Relaxed point defects in NaSn2K3O6 (C2/m)

Each is one defect in a periodic cell, named by the atoms that it adds and removes. Nearby atoms may have rearranged, and its site needn't be the most stable one. Unless it was free, the lattice is the bulk crystal's, which may come from another functional.

K in place of one O atom (K16Na5O29Sn10, charge +1), loosely relaxed in r2SCAN:
60
Lattice="-7.5433 0 6.124 0 9.7988 0 -6.5961 4.8994 -6.1212" pbc="T T T"
O -5.807 9.853 -5.022
O -5.581 12.876 -5.012
K -6.172 5.395 -4.491
K -7.503 9.8 -3.071
K -4.693 11.368 -3.062
K -4.716 8.303 -3.05
K -10.385 11.335 -3.033
K -7.609 13.075 -2.991
K -7.916 6.449 -2.709
K -4.239 4.778 -2.637
O -12.319 8.165 -1.326
O -6.359 4.902 -1.193
O -12.378 11.674 -1.16
O -12.096 4.938 -1.111
O -3.893 6.736 -1.131
O -6.71 8.02 -1.132
O -3.542 9.786 -1.082
O -9.197 9.857 -1.117
O -6.662 11.619 -1.112
O -9.526 12.943 -1.134
O -3.798 3.025 -1.04
O -9.62 6.789 -1.039
Sn -14.036 8.213 -0.066
Sn -5.629 3.251 0.024
Na -8.526 4.927 0.037
Sn -5.665 6.546 -0.014
Sn -11.377 6.705 0.006
Sn -2.839 8.126 0.006
Sn -8.483 8.245 0.041
Na -5.632 9.816 -0.005
Na -11.293 9.883 -0.031
Sn -8.472 11.484 -0.001
Sn -11.322 13.104 -0.007
Sn -2.775 1.599 0.051
Na -2.767 4.862 0.106
O -7.419 3.14 1.12
O -4.9 4.908 1.084
O -7.445 6.722 1.097
O -1.786 6.692 1.137
O -4.617 7.975 1.144
O -2.017 9.742 1.122
O -7.709 9.862 1.132
O -10.258 11.666 1.125
O -4.565 1.806 1.186
O -1.624 2.961 1.211
O -10.687 4.931 1.16
O -10.227 8.127 1.188
K -6.529 1.572 3.009
K -9.27 3.33 3.027
K -3.757 3.444 3.049
K -6.605 5.003 3.033
K -9.377 6.434 2.961
K -6.584 8.276 2.978
K -3.833 9.759 3.034
K -9.492 9.863 3.004
O -8.667 7.869 4.917
O -8.556 1.793 4.992
O -8.317 4.881 5.014
Na -7.658 9.641 5.438
Sn -7.554 6.531 6.106

K in place of one O atom (K16Na5O29Sn10, charge +3), loosely relaxed in r2SCAN:
60
Lattice="-7.5433 0 6.124 0 9.7988 0 -6.5961 4.8994 -6.1212" pbc="T T T"
O -5.906 9.823 -5.044
O -5.56 12.928 -4.996
K -6.068 5.582 -4.86
K -10.286 8.361 -3.114
K -4.744 8.3 -3.016
K -7.51 9.868 -3.004
K -10.346 11.36 -3.023
K -4.74 11.372 -3.029
K -7.566 13.132 -3.005
K -7.693 6.403 -2.787
K -4.373 4.756 -2.687
O -9.441 6.771 -1.209
O -12.05 4.942 -1.086
O -6.359 4.896 -1.124
O -3.892 6.732 -1.143
O -6.665 8.035 -1.127
O -9.231 9.828 -1.068
O -3.56 9.796 -1.103
O -12.394 11.63 -1.134
O -6.683 11.633 -1.082
O -9.534 12.947 -1.084
O -3.809 3.055 -1.02
O -12.513 7.753 -0.691
Sn -0.211 3.483 -0.087
Sn -11.037 6.488 -0.103
Sn -2.837 1.59 0.047
Na -8.392 4.875 0.024
Sn -5.642 6.547 0.009
Sn -0.027 6.615 -0.004
Sn -2.839 8.15 -0.006
Sn -8.403 8.252 0.024
Na -11.334 9.795 0.034
Na -5.633 9.825 0.021
Sn -8.471 11.473 0.03
Sn -11.32 13.031 0.002
Sn -5.639 3.259 0.056
Na -2.872 4.967 0.061
O -4.903 4.913 1.137
O -7.443 6.727 1.103
O -1.777 6.724 1.133
O -10.251 7.963 1.098
O -4.591 7.984 1.142
O -1.972 9.785 1.075
O -10.285 11.626 1.141
O -4.574 1.808 1.215
O -7.425 3.12 1.173
O -10.692 4.948 1.175
O -7.714 9.852 1.173
O -1.647 2.984 1.257
K -9.567 9.802 2.937
K -6.503 1.616 3.042
K -9.357 3.344 2.997
K -6.599 4.977 3.041
K -9.394 6.443 2.996
K -6.523 8.257 2.963
K -3.766 9.737 3
O -8.384 5.003 4.931
O -8.668 7.905 4.911
O -8.594 1.884 5.017
Na -7.694 9.714 5.181

K in place of one O atom (K16Na5O29Sn10, charge -1), loosely relaxed in r2SCAN:
60
Lattice="-7.5433 0 6.124 0 9.7988 0 -6.5961 4.8994 -6.1212" pbc="T T T"
Sn -6.506 8.241 -6.021
O -5.578 12.977 -5.045
O -5.738 10.087 -4.944
K -6.21 5.514 -4.509
K -4.689 8.329 -3.121
K -7.536 9.755 -3.146
K -4.637 11.429 -3.082
K -7.564 13.09 -3.039
K -4.254 4.785 -2.735
K -7.948 6.5 -2.737
O -12.318 8.162 -1.266
O -12.052 4.84 -1.166
O -6.365 4.913 -1.222
O -3.893 6.73 -1.162
O -6.683 8.014 -1.152
O -6.67 11.621 -1.157
O -12.355 11.661 -1.178
O -9.48 12.893 -1.196
O -3.869 3.052 -1.067
O -9.161 9.838 -1.149
O -3.593 9.771 -1.094
O -9.576 6.786 -0.989
Sn -5.649 3.242 0.011
Na -8.492 4.9 0.025
Sn -5.66 6.537 -0.036
Sn -2.848 8.139 -0.018
Sn -8.44 8.257 0.042
Na -5.644 9.81 -0.037
Na -11.285 9.859 -0.028
Sn -8.455 11.466 -0.027
Sn -11.273 13.082 -0.022
Sn -2.843 1.618 0.062
Na -2.795 4.86 0.101
Sn -11.313 6.682 0.146
O -7.411 3.121 1.116
O -4.941 4.91 1.083
O -7.408 6.715 1.098
O -1.805 6.724 1.118
O -4.619 7.962 1.131
O -2.053 9.729 1.119
O -7.643 9.882 1.117
O -10.22 11.586 1.089
O -4.692 1.753 1.157
O -10.423 4.652 1.206
O -10.072 8.241 1.245
O -2.08 3.015 1.32
K -9.379 6.41 2.941
K -6.581 8.27 2.975
K -3.825 9.771 3.024
K -9.453 9.891 3.034
K -6.557 1.578 3.1
K -9.23 3.283 3.069
K -3.88 3.404 3.107
K -6.617 4.974 3.082
K -3.775 6.403 3.06
O -8.665 7.897 4.894
O -8.688 1.725 4.993
O -8.31 4.914 5.064
Na -7.62 9.649 5.463
Sn -7.534 6.58 6.107

K in place of one O atom (K16Na5O29Sn10, charge +2, atomic moments summing to 0.7 μB), loosely relaxed in r2SCAN:
60
Lattice="-7.5433 0 6.124 0 9.7988 0 -6.5961 4.8994 -6.1212" pbc="T T T"
O -5.844 9.83 -5.037
O -5.562 12.878 -5.002
K -6.139 5.426 -4.631
K -10.361 8.344 -3.063
K -4.728 8.296 -3.03
K -7.507 9.829 -3.048
K -10.361 11.345 -3.035
K -4.718 11.362 -3.042
K -7.593 13.108 -2.988
K -7.824 6.452 -2.752
K -4.286 4.775 -2.655
O -6.358 4.903 -1.164
O -12.384 11.66 -1.152
O -12.095 4.957 -1.082
O -3.888 6.732 -1.128
O -9.539 6.772 -1.104
O -12.374 8.032 -1.13
O -6.687 8.027 -1.125
O -9.211 9.84 -1.099
O -3.546 9.792 -1.088
O -6.674 11.624 -1.098
O -9.534 12.944 -1.116
O -3.803 3.034 -1.036
Sn -5.632 3.256 0.036
Na -8.468 4.907 0.029
Sn -5.652 6.547 0
Sn -11.229 6.617 -0.039
Sn -0.018 6.565 -0.013
Sn -2.841 8.136 0.006
Sn -8.443 8.245 0.031
Na -5.631 9.819 0.009
Na -11.305 9.856 0.003
Sn -8.476 11.477 0.009
Sn -11.319 13.075 -0.002
Sn -2.803 1.599 0.051
Na -2.814 4.906 0.093
O -7.423 3.129 1.138
O -4.903 4.908 1.108
O -7.442 6.724 1.105
O -1.775 6.71 1.139
O -4.605 7.982 1.149
O -10.245 8.057 1.145
O -2.004 9.765 1.105
O -7.716 9.854 1.148
O -10.269 11.652 1.133
O -4.567 1.809 1.199
O -1.636 2.989 1.212
O -10.681 4.95 1.154
K -6.529 1.572 3.006
K -9.308 3.335 3.01
K -6.59 4.972 3.048
K -9.377 6.435 2.978
K -6.558 8.267 2.974
K -9.525 9.838 2.976
K -3.808 9.753 3.03
O -8.67 7.88 4.916
O -8.557 1.834 5.005
O -8.349 4.935 4.975
Na -7.687 9.668 5.335
Sn -7.578 3.392 6.038

K in place of one Sn atom (K16Na5O30Sn9, charge -3), relaxed in r2SCAN:
60
Lattice="-7.5433 0 6.124 0 9.7988 0 -6.5961 4.8994 -6.1212" pbc="T T T"
O -5.524 13.001 -5.019
O -5.237 6.456 -4.786
O -5.745 10.173 -4.846
K -7.412 6.398 -3.164
K -7.597 9.73 -3.192
K -4.774 8.332 -3.142
K -7.486 13.166 -3.097
K -4.583 4.816 -3.013
K -4.616 11.428 -3.022
O -12.022 7.855 -1.311
O -6.69 7.985 -1.157
O -12.299 11.645 -1.161
O -9.492 12.875 -1.169
O -3.92 3.124 -1.086
O -12.026 4.852 -1.146
O -6.396 4.891 -1.114
O -9.393 6.651 -1.135
O -3.91 6.723 -1.141
O -3.711 9.741 -1.078
O -9.203 9.814 -1.138
O -6.719 11.622 -1.148
Sn -2.865 1.609 0.006
Sn -5.663 3.254 0.034
Na -8.438 4.884 -0.007
Na -2.774 4.872 0.008
Sn -11.269 6.508 -0.012
Sn -5.658 6.533 0.004
Sn -8.47 8.153 -0.039
Sn -2.848 8.17 -0.001
Na -11.365 9.767 -0.019
Na -5.697 9.786 0.003
Sn -8.478 11.433 -0.009
Sn -11.286 13.069 -0.005
O -4.742 1.75 1.131
O -10.424 4.839 1.073
O -4.929 4.913 1.132
O -7.417 6.719 1.144
O -10.214 8.023 1.08
O -7.74 9.79 1.108
O -2.111 9.751 1.141
O -10.227 11.62 1.135
O -7.443 3.083 1.152
O -1.837 6.742 1.154
O -4.643 7.973 1.163
O -2.111 2.954 1.304
K -9.526 6.527 3.02
K -9.554 9.717 3.006
K -3.771 0.106 3.057
K -9.359 3.43 3.135
K -3.768 3.374 3.057
K -3.768 6.426 3.058
K -6.654 8.267 3.091
K -6.724 1.498 3.16
K -6.538 4.834 3.181
O -8.897 1.554 4.781
O -8.388 5.275 4.838
O -8.611 8.104 5.013
Na -7.541 0.096 6.122
K -7.542 3.253 6.119
Sn -7.542 6.591 6.12

K in place of one Sn atom (K16Na5O30Sn9, charge -2, atomic moments summing to 0.8 μB), loosely relaxed in r2SCAN:
60
Lattice="-7.5433 0 6.124 0 9.7988 0 -6.5961 4.8994 -6.1212" pbc="T T T"
O -5.529 12.993 -5.004
O -5.747 10.173 -4.876
O -5.246 6.455 -4.818
K -7.585 9.754 -3.164
K -7.426 6.389 -3.144
K -4.769 8.319 -3.127
K -7.504 13.17 -3.084
K -4.587 4.824 -3.002
K -4.634 11.421 -3.017
O -12.024 7.868 -1.283
O -6.692 7.982 -1.162
O -12.313 11.65 -1.158
O -9.498 12.871 -1.157
O -3.916 3.116 -1.086
O -12.021 4.862 -1.129
O -6.398 4.89 -1.118
O -9.406 6.656 -1.142
O -3.905 6.72 -1.148
O -3.706 9.741 -1.092
O -9.211 9.808 -1.141
O -6.717 11.622 -1.142
Sn -2.908 1.591 0.001
Sn -5.668 3.26 0.031
Na -8.435 4.882 -0.006
Na -2.786 4.886 0.004
Sn -11.231 6.487 -0.003
Sn -5.657 6.527 -0.004
Sn -8.465 8.161 -0.037
Sn -2.851 8.162 -0.009
Na -11.345 9.786 -0.013
Na -5.701 9.783 0.002
Sn -8.478 11.425 -0.004
Sn -11.285 13.06 0.001
O -4.732 1.754 1.141
O -10.429 4.837 1.085
O -4.923 4.908 1.131
O -7.419 6.72 1.135
O -1.821 6.747 1.148
O -10.219 8.015 1.081
O -7.738 9.789 1.113
O -2.12 9.762 1.127
O -10.231 11.618 1.141
O -7.441 3.079 1.154
O -4.637 7.971 1.151
O -2.111 2.966 1.283
K -9.5 6.522 3.017
K -9.544 9.728 3.001
K -3.772 0.064 3.059
K -6.71 1.494 3.142
K -9.361 3.427 3.121
K -3.77 3.358 3.06
K -3.768 6.424 3.056
K -6.636 8.272 3.076
K -6.549 4.855 3.157
O -8.889 1.566 4.817
O -8.383 5.266 4.86
O -8.61 8.108 4.998
Na -7.544 0.083 6.122
K -7.543 3.26 6.123
Sn -7.548 6.629 6.106

Na in place of one O atom (K15Na6O29Sn10, charge +1), loosely relaxed in r2SCAN:
60
Lattice="-7.5433 0 6.124 0 9.7988 0 -6.5961 4.8994 -6.1212" pbc="T T T"
Sn -6.594 11.455 -6.108
O -5.797 9.874 -4.983
O -5.584 12.989 -4.999
Na -6.31 5.282 -4.914
K -10.353 8.331 -3.056
K -7.516 9.821 -3.054
K -4.712 11.388 -3.054
K -4.718 8.293 -3.038
K -10.362 11.339 -3.036
K -7.579 13.137 -2.987
K -4.454 4.836 -2.811
K -7.733 6.466 -2.825
O -12.319 8.092 -1.211
O -3.828 3.086 -1.088
O -12.076 4.944 -1.121
O -6.381 4.919 -1.137
O -3.877 6.729 -1.124
O -9.568 6.767 -1.081
O -6.689 8.029 -1.116
O -9.204 9.847 -1.098
O -3.534 9.809 -1.082
O -6.671 11.634 -1.108
O -12.375 11.685 -1.124
O -9.522 12.932 -1.134
Sn -2.788 1.647 0.025
Sn -5.63 3.279 0.023
Na -8.489 4.931 0.025
Sn -11.331 6.636 0.023
Sn -5.646 6.556 0.005
Sn -14.067 8.201 0.015
Sn -8.469 8.222 0.029
Sn -2.82 8.155 0.007
Na -5.63 9.827 -0.002
Na -11.294 9.867 -0.014
Sn -8.471 11.483 0.009
Sn -11.304 13.11 0
Na -2.787 4.902 0.058
O -7.419 3.135 1.134
O -10.6 4.926 1.128
O -4.895 4.923 1.115
O -7.429 6.731 1.122
O -4.584 8.004 1.149
O -1.942 9.8 1.089
O -7.714 9.851 1.141
O -10.264 11.667 1.136
O -4.566 1.821 1.162
O -1.716 3.043 1.194
O -1.768 6.732 1.152
O -10.237 8.069 1.172
K -6.517 1.595 3
K -9.391 6.412 3.003
K -6.534 8.27 2.964
K -3.762 9.803 3.04
K -9.532 9.857 2.96
K -9.328 3.377 3.052
K -6.593 4.968 3.071
O -8.655 7.874 4.921
O -8.572 1.836 4.979
O -8.275 4.89 5.054
Na -7.665 9.686 5.247

Na in place of one O atom (K15Na6O29Sn10, charge +3), loosely relaxed in r2SCAN:
60
Lattice="-7.5433 0 6.124 0 9.7988 0 -6.5961 4.8994 -6.1212" pbc="T T T"
O -5.888 9.799 -5.074
O -5.574 6.73 -5.028
O -5.573 12.864 -5.029
K -7.488 6.498 -3.193
K -7.489 13.1 -3.195
K -4.705 4.9 -3.089
K -7.598 9.799 -3.086
K -4.794 8.314 -3.023
K -4.793 11.284 -3.021
O -3.923 3.072 -1.151
Na -8.568 4.905 -1.185
O -6.425 4.898 -1.18
O -3.925 6.728 -1.151
O -12.418 7.959 -1.187
O -6.767 7.966 -1.163
O -12.419 11.642 -1.185
O -6.766 11.635 -1.163
O -9.662 6.764 -1.128
O -9.286 9.799 -1.093
O -3.613 9.798 -1.094
O -9.657 12.839 -1.125
Sn -2.901 1.631 0.013
Sn -5.695 3.27 -0.03
Sn -0.095 3.283 -0.032
Na -2.906 4.899 -0.006
Sn -5.698 6.527 -0.032
Sn -0.099 6.516 -0.032
Sn -8.476 8.2 -0.007
Sn -2.9 8.166 0.012
Na -11.346 9.799 -0.004
Na -5.694 9.798 -0.043
Sn -8.474 11.396 -0.007
Sn -11.336 6.8 0.083
Na -0.149 9.799 0.11
Sn -11.334 12.8 0.083
O -10.879 4.901 0.713
Na -8.686 4.893 0.978
O -4.69 1.82 1.129
O -7.506 3.092 1.111
O -1.842 3.105 1.1
O -4.98 4.899 1.074
O -7.511 6.7 1.107
O -1.844 6.691 1.102
O -4.69 7.974 1.128
O -7.731 9.797 1.115
O -10.247 8.045 1.211
O -2.185 9.798 1.195
O -10.245 11.552 1.21
K -4.059 9.799 2.926
K -6.707 1.577 2.984
K -3.772 3.394 2.998
K -3.771 6.407 3.001
K -6.709 8.215 2.981
K -6.527 4.899 3.115
K -9.452 9.799 3.098
K -9.55 3.306 3.21
K -9.549 6.494 3.209
O -8.349 4.899 4.94
O -8.609 1.771 5.017
O -8.608 8.031 5.016

Na in place of one O atom (K15Na6O29Sn10, charge -1), loosely relaxed in r2SCAN:
60
Lattice="-7.5433 0 6.124 0 9.7988 0 -6.5961 4.8994 -6.1212" pbc="T T T"
Sn -6.588 11.485 -6.102
Sn -6.543 8.206 -5.934
O -5.606 13.093 -5.043
Na -6.347 5.437 -4.911
O -5.74 10.097 -4.899
K -10.337 4.91 -3.076
K -4.696 8.311 -3.101
K -7.553 9.771 -3.112
K -10.366 11.294 -3.054
K -4.655 11.448 -3.064
K -7.544 13.133 -3.02
K -4.447 4.837 -2.886
K -7.774 6.512 -2.843
O -12.013 4.825 -1.196
O -6.382 4.912 -1.168
O -12.35 8.097 -1.172
O -9.479 12.865 -1.185
O -3.88 3.099 -1.099
O -3.887 6.72 -1.142
O -6.679 8.013 -1.119
O -9.184 9.818 -1.124
O -3.581 9.789 -1.079
O -6.678 11.623 -1.143
O -12.363 11.658 -1.134
O -9.554 6.747 -1.017
Sn -5.647 3.256 0.018
Na -8.465 4.893 0.014
Sn -5.65 6.536 -0.008
Sn -8.459 8.219 0.045
Sn -2.833 8.158 -0.005
Na -11.301 9.824 0.005
Na -5.648 9.813 -0.024
Sn -8.46 11.446 -0.007
Sn -11.263 13.078 -0.014
Sn -2.848 1.651 0.052
Na -2.819 4.891 0.07
Sn -11.319 6.587 0.184
O -4.681 1.759 1.148
O -7.412 3.102 1.133
O -4.943 4.912 1.12
O -7.404 6.707 1.122
O -1.796 6.753 1.145
O -4.592 7.983 1.145
O -1.969 9.776 1.104
O -7.66 9.855 1.134
O -10.238 11.579 1.11
O -10.378 4.652 1.186
O -2.123 3.073 1.303
O -10.098 8.17 1.251
K -9.396 6.37 2.987
K -6.539 8.25 2.962
K -9.478 9.872 3.017
K -6.543 1.581 3.088
K -9.283 3.301 3.106
K -6.62 4.937 3.126
K -3.893 3.378 3.152
O -8.665 7.884 4.9
O -8.666 1.743 5.009
O -8.29 4.898 5.123
Na -7.589 9.641 5.323

Na in place of one O atom (K15Na6O29Sn10, charge +2, atomic moments summing to 0.6 μB), loosely relaxed in r2SCAN:
60
Lattice="-7.5433 0 6.124 0 9.7988 0 -6.5961 4.8994 -6.1212" pbc="T T T"
O -5.907 9.798 -5.054
O -5.598 6.72 -5.017
O -5.597 12.874 -5.016
K -7.509 6.491 -3.19
K -7.51 13.107 -3.191
K -4.754 4.899 -3.072
K -4.784 8.301 -3.057
K -7.601 9.799 -3.081
K -4.785 11.297 -3.054
O -3.934 3.075 -1.153
O -3.935 6.726 -1.153
O -9.621 6.764 -1.165
O -12.419 7.987 -1.166
O -6.765 7.966 -1.162
O -12.419 11.613 -1.166
O -6.767 11.634 -1.162
O -9.62 12.836 -1.166
Na -8.59 4.901 -1.138
O -6.452 4.899 -1.147
O -9.288 9.799 -1.112
O -3.619 9.798 -1.109
Sn -2.895 1.632 -0.001
Sn -5.697 3.26 -0.021
Sn -0.08 3.276 -0.034
Na -2.903 4.899 -0.007
Sn -5.697 6.537 -0.021
Sn -0.08 6.524 -0.033
Sn -11.358 6.651 0.02
Sn -8.505 8.193 -0.018
Sn -2.894 8.165 -0.001
Na -11.353 9.799 -0.002
Na -5.707 9.798 -0.045
Sn -8.505 11.405 -0.018
Sn -11.358 12.949 0.02
Na -0.111 9.798 0.057
O -10.703 4.901 0.991
Na -8.547 4.897 1.029
O -4.68 1.812 1.124
O -7.482 3.055 1.129
O -1.844 3.102 1.097
O -4.986 4.898 1.084
O -7.484 6.742 1.128
O -1.845 6.693 1.097
O -10.289 7.991 1.144
O -4.679 7.982 1.124
O -7.76 9.798 1.106
O -10.289 11.606 1.143
O -2.164 9.798 1.161
K -4.03 9.797 2.923
K -6.699 1.551 3.029
K -3.791 3.389 3.006
K -3.789 6.408 3.007
K -6.7 8.243 3.029
K -9.484 9.799 3.053
K -9.569 3.314 3.18
K -6.521 4.898 3.15
K -9.568 6.485 3.181
O -8.627 1.778 5
O -8.359 4.9 4.951
O -8.626 8.024 4.999

Na in place of one Sn atom (K15Na6O30Sn9, charge -2, atomic moments summing to 0.8 μB), loosely relaxed in r2SCAN:
60
Lattice="-7.5433 0 6.124 0 9.7988 0 -6.5961 4.8994 -6.1212" pbc="T T T"
Sn -6.594 11.472 -6.119
O -5.535 12.961 -4.998
O -5.351 6.558 -4.887
O -5.788 10.04 -4.922
K -7.429 6.417 -3.165
K -7.59 9.735 -3.173
K -4.756 8.32 -3.142
K -7.516 13.174 -3.079
K -4.631 4.865 -3.039
K -4.68 11.384 -3.042
O -3.895 6.722 -1.153
O -12.132 7.916 -1.239
O -6.696 7.979 -1.153
O -12.319 11.645 -1.151
O -9.507 12.876 -1.152
O -3.916 3.108 -1.121
O -12.031 4.871 -1.132
O -6.402 4.892 -1.121
O -9.445 6.674 -1.135
O -9.219 9.803 -1.132
O -3.659 9.764 -1.095
O -6.721 11.618 -1.144
Sn -2.856 1.625 0
Sn -5.662 3.259 0.018
Na -8.451 4.89 0.002
Na -2.77 4.87 -0.002
Na -14.137 4.986 0.003
Sn -11.284 6.525 -0.005
Sn -5.652 6.525 -0.006
Na -14.135 8.168 0.001
Sn -8.472 8.159 -0.025
Sn -2.838 8.163 -0.01
Na -11.368 9.769 -0.005
Na -5.684 9.791 -0.007
Sn -8.484 11.427 -0.001
Sn -11.295 13.068 0.004
O -4.693 1.772 1.132
O -7.437 3.076 1.148
O -10.474 4.866 1.092
O -4.915 4.902 1.126
O -7.415 6.716 1.138
O -1.819 6.741 1.149
O -10.218 8.008 1.112
O -4.628 7.973 1.145
O -7.734 9.792 1.114
O -2.109 9.767 1.126
O -10.241 11.62 1.146
O -2.003 3.014 1.225
K -9.459 6.484 3.034
K -9.508 9.766 3.028
K -3.771 0.049 3.059
K -3.768 3.331 3.057
K -9.378 3.417 3.134
K -3.769 6.414 3.059
K -6.622 8.275 3.072
K -6.704 1.516 3.157
K -6.543 4.839 3.166
O -8.78 1.652 4.887
O -8.345 5.144 4.918
O -8.598 8.062 4.99

Sn in place of one O atom (K15Na5O29Sn11, charge +2), loosely relaxed in r2SCAN:
60
Lattice="-7.5433 0 6.124 0 9.7988 0 -6.5961 4.8994 -6.1212" pbc="T T T"
O -5.863 9.772 -5.095
O -5.539 12.765 -4.993
K -4.744 8.228 -3.056
K -10.306 8.37 -3.09
K -7.458 9.847 -3.065
K -10.325 11.336 -3.065
K -4.679 11.331 -3.005
K -7.488 13.188 -3.042
K -10.429 14.684 -2.984
K -7.657 6.396 -2.911
K -4.213 4.805 -2.409
O -12.458 8.221 -1.262
O -12.401 11.551 -1.183
O -6.375 4.894 -1.068
O -9.535 6.812 -1.13
O -3.903 6.775 -1.07
O -6.646 8.021 -1.144
O -3.497 9.794 -1.09
O -9.157 9.858 -1.146
O -6.635 11.639 -1.109
O -9.509 12.924 -1.143
O -3.823 2.992 -0.973
O -12.384 4.692 -0.929
Sn -0.066 6.537 -0.057
Sn -11.232 7.003 -0.058
Na -11.302 9.895 -0.05
Sn -11.264 12.864 -0.069
Na -8.499 4.924 -0.017
Sn -5.664 6.548 0.034
Sn -2.865 8.135 0.049
Sn -8.365 8.284 -0.015
Na -5.585 9.821 0.018
Sn -8.405 11.451 -0.016
Sn -2.819 1.605 0.106
Sn -5.639 3.255 0.084
Na -2.819 4.91 0.147
O -4.887 4.914 1.143
Sn -12.884 5.169 1.112
O -7.468 6.737 1.09
O -10.122 8.256 1.125
O -2.036 9.764 1.122
O -7.63 9.863 1.122
O -10.211 11.536 1.084
O -1.648 3.044 1.175
O -7.437 3.112 1.152
O -1.766 6.713 1.159
O -4.628 7.997 1.196
O -4.582 1.798 1.258
O -10.84 4.614 1.289
K -9.452 6.445 2.891
K -9.334 3.303 2.967
K -6.661 4.999 2.992
K -6.606 8.239 3.007
K -9.469 9.87 2.959
K -6.527 1.54 3.051
O -8.45 4.971 4.927
O -8.712 7.826 4.892
O -8.594 1.9 4.964
Na -8.063 9.718 5.369
Sn -7.656 3.427 5.948

Sn in place of one O atom (K15Na5O29Sn11, charge +4), loosely relaxed in r2SCAN:
60
Lattice="-7.5433 0 6.124 0 9.7988 0 -6.5961 4.8994 -6.1212" pbc="T T T"
Na -6.591 4.901 -6.025
O -5.468 6.737 -4.961
O -5.86 9.799 -4.982
O -5.468 12.86 -4.96
K -7.289 6.636 -3.168
K -7.29 12.965 -3.169
K -10.344 8.283 -3.058
K -10.34 11.32 -3.054
K -4.717 4.903 -3.001
K -4.67 8.331 -3.011
K -7.559 9.799 -3.021
K -4.673 11.269 -3.006
Na -8.869 4.902 -2.264
O -3.94 3.1 -1.119
O -9.478 6.651 -1.068
O -3.94 6.706 -1.116
O -12.381 8.027 -1.148
O -6.733 7.992 -1.054
O -9.267 9.8 -1.054
O -12.38 11.572 -1.148
O -6.734 11.61 -1.055
O -9.475 12.957 -1.061
O -6.868 4.902 -0.954
O -3.555 9.8 -0.975
O -11.867 4.898 -0.837
Sn -5.664 3.241 0.023
Sn -0.045 3.294 0.034
Na -2.865 4.902 0.045
Sn -0.044 6.506 0.035
Sn -5.665 6.561 0.026
Sn -11.343 6.708 -0.035
Sn -8.474 8.217 0.042
Na -5.675 9.8 -0.025
Sn -8.475 11.38 0.043
Sn -11.343 12.888 -0.032
Sn -2.852 1.637 0.112
Sn -2.851 8.165 0.113
Na -11.336 9.799 0.051
Sn -8.569 4.899 0.468
O -4.991 4.9 1.046
O -4.673 1.866 1.171
O -1.814 3.122 1.17
O -7.498 3.163 1.171
O -7.499 6.636 1.175
O -1.814 6.677 1.17
O -4.671 7.935 1.174
O -10.233 7.951 1.169
O -7.727 9.799 1.192
O -10.232 11.645 1.171
O -2.19 9.8 1.401
K -4.455 9.803 2.765
K -6.808 1.618 3.146
K -6.8 8.185 3.144
K -6.512 4.901 3.165
K -9.456 9.799 3.159
K -9.521 3.324 3.27
K -9.516 6.483 3.269
O -8.314 4.9 5.026
O -8.605 1.777 5.113
O -8.602 8.025 5.114

Sn in place of one O atom (K15Na5O29Sn11, charge +6), loosely relaxed in r2SCAN:
60
Lattice="-7.5433 0 6.124 0 9.7988 0 -6.5961 4.8994 -6.1212" pbc="T T T"
Na -6.784 4.901 -5.953
O -5.5 6.672 -5.007
O -5.848 9.8 -5.05
O -5.501 12.925 -5.004
K -7.271 6.67 -3.194
K -7.277 12.93 -3.194
K -10.322 8.245 -3.055
K -7.575 9.8 -3.09
K -10.32 11.358 -3.054
K -4.745 4.9 -3.005
K -4.686 8.34 -3.018
K -4.691 11.26 -3.012
Na -8.927 4.904 -2.567
O -12.326 7.909 -1.158
O -12.327 11.694 -1.156
O -3.955 3.09 -1.141
O -6.827 4.902 -1.104
O -3.955 6.714 -1.141
O -9.255 9.8 -1.072
O -9.529 6.453 -1.028
O -6.771 7.968 -1.048
O -3.587 9.801 -0.999
O -6.773 11.635 -1.046
O -9.532 13.15 -1.029
Na -5.673 9.8 -0.058
Sn -5.661 3.253 -0.017
Sn -0.072 3.286 -0.013
Na -2.875 4.901 0.022
Sn -5.661 6.55 -0.016
Sn -0.073 6.516 -0.013
Sn -8.456 8.244 0.045
Na -11.344 9.8 -0.003
Sn -8.459 11.355 0.047
Sn -2.891 1.647 0.08
Sn -8.537 4.898 0.131
Sn -11.298 6.767 0.14
Sn -2.892 8.155 0.079
Sn -11.297 12.832 0.142
O -10.562 4.901 0.919
O -5.032 4.9 1.011
O -1.828 3.117 1.136
O -7.66 3.314 1.09
O -7.661 6.484 1.089
O -1.829 6.682 1.135
O -4.733 1.878 1.168
O -4.731 7.921 1.17
O -10.178 8.054 1.176
O -7.683 9.799 1.19
O -10.179 11.543 1.178
O -2.268 9.8 1.354
K -4.657 9.798 2.771
K -6.918 1.778 3.036
K -6.917 8.023 3.036
K -9.572 3.379 3.226
K -6.471 4.901 3.151
K -9.57 6.423 3.228
K -9.442 9.801 3.184
O -8.285 4.901 4.965
O -8.62 1.781 5.077
O -8.619 8.024 5.079
